Relaxed crystal structures

Rb4ZnBi2 (C2221), relaxed in r2SCAN+rVV10:
{"group": "C222_1", "cell": {"a": 6.486, "b": 10.914, "c": 17.483}, "sites": [["Rb", "4a", 0.1047, 0, 0], ["Rb", "4b", 0, 1.0009, 0.25], ["Rb", "8c", 0.0939, 0.3346, 0.8947], ["Zn", "4b", 0, 0.3357, 0.25], ["Bi", "8c", 0.1016, 0.3271, 0.1091]]}

PbBi2O4 (I4/mmm), relaxed in r2SCAN+rVV10:
{"group": "I4/mmm", "cell": {"a": 3.956, "c": 15.911}, "sites": [["Pb", "2a", 0, 0, 0], ["Bi", "4e", 0, 0, 0.3344], ["O", "8g", 0, 0.5, 0.1078]]}

PbBi2S4 (C2/m), relaxed in r2SCAN+rVV10:
{"group": "C2/m", "cell": {"a": 13.768, "b": 4.022, "c": 15.022, "beta": 117.72}, "sites": [["Pb", "2a", 0, 0, 0], ["Pb", "2c", 0, 0, 0.5], ["Bi", "4i", 0.2101, 0, 0.3653], ["Bi", "4i", 0.3454, 0, 0.1449], ["S", "4i", -0.0049, 0, 0.1913], ["S", "4i", 0.328, 0, 0.9608], ["S", "4i", 0.8003, 0, 0.3036], ["S", "4i", 0.3842, 0, 0.5573]]}

PbBi2O4 (Cmcm), relaxed in r2SCAN+rVV10:
{"group": "Cmcm", "cell": {"a": 5.619, "b": 15.442, "c": 5.613}, "sites": [["Pb", "4c", 0, 0.0816, 0.25], ["Bi", "4c", 0, 0.4083, 0.25], ["Bi", "4c", 0, 0.7488, 0.25], ["O", "16h", 0.2439, 0.3451, 0.0043]]}

PbBi2O4 (C2/m), relaxed in r2SCAN+rVV10:
{"group": "C2/m", "cell": {"a": 20.17, "b": 4.218, "c": 6.076, "beta": 101.32}, "sites": [["Pb", "4i", 0.2639, 0, 0.2563], ["Bi", "4i", 0.397, 0, 0.722], ["Bi", "4i", 0.9291, 0, 0.2003], ["O", "4i", 0.2926, 0, 0.6373], ["O", "4i", 0.8442, 0, 0.3308], ["O", "4i", 0.8879, 0, 0.8449], ["O", "4i", 0.4141, 0, 0.0839]]}

Bi2PtO4 (C2/c), relaxed in r2SCAN+rVV10:
{"group": "C2/c", "cell": {"a": 9.67, "b": 7.981, "c": 5.892, "beta": 103.4}, "sites": [["Pt", "4a", 0, 0, 0], ["Bi", "8f", 0.3152, 0.8479, 0.7706], ["O", "8f", 0.1979, 0.8993, 0.0677], ["O", "8f", 0.1169, 0.2168, 0.0445]]}

Bi2CdSe4 (C2/m), relaxed in r2SCAN+rVV10:
{"group": "C2/m", "cell": {"a": 13.604, "b": 4.136, "c": 15.278, "beta": 116.6}, "sites": [["Cd", "2a", 0, 0, 0], ["Cd", "2c", 0, 0, 0.5], ["Bi", "4i", 0.2197, 0, 0.3719], ["Bi", "4i", 0.3505, 0, 0.1398], ["Se", "4i", 0.0096, 0, 0.1779], ["Se", "4i", 0.3338, 0, 0.9537], ["Se", "4i", 0.8261, 0, 0.3171], ["Se", "4i", 0.3965, 0, 0.5615]]}

PbBi2O4 (P-1), relaxed in r2SCAN+rVV10:
{"group": "P-1", "cell": {"a": 5.45, "b": 5.569, "c": 9.368, "alpha": 97.62, "beta": 109.96, "gamma": 91.2}, "sites": [["Bi", "2i", 0.1801, 0.2509, 0], ["Bi", "2i", 0.4156, 0.7254, 0.3618], ["Pb", "2i", 0.9122, 0.2237, 0.3429], ["O", "2i", 0.1625, 0.9597, 0.1389], ["O", "2i", 0.0358, 0.4718, 0.1493], ["O", "2i", 0.24, -0.005, 0.4711], ["O", "2i", 0.2424, 0.5017, 0.4809]]}

Bi2CdSe4 (R-3m), relaxed in r2SCAN+rVV10:
{"group": "R-3m", "cell": {"a": 4.122, "c": 38.816}, "sites": [["Cd", "3a", 0, 0, 0], ["Bi", "6c", 0, 0, 0.4236], ["Se", "6c", 0, 0, 0.1302], ["Se", "6c", 0, 0, 0.2937]]}
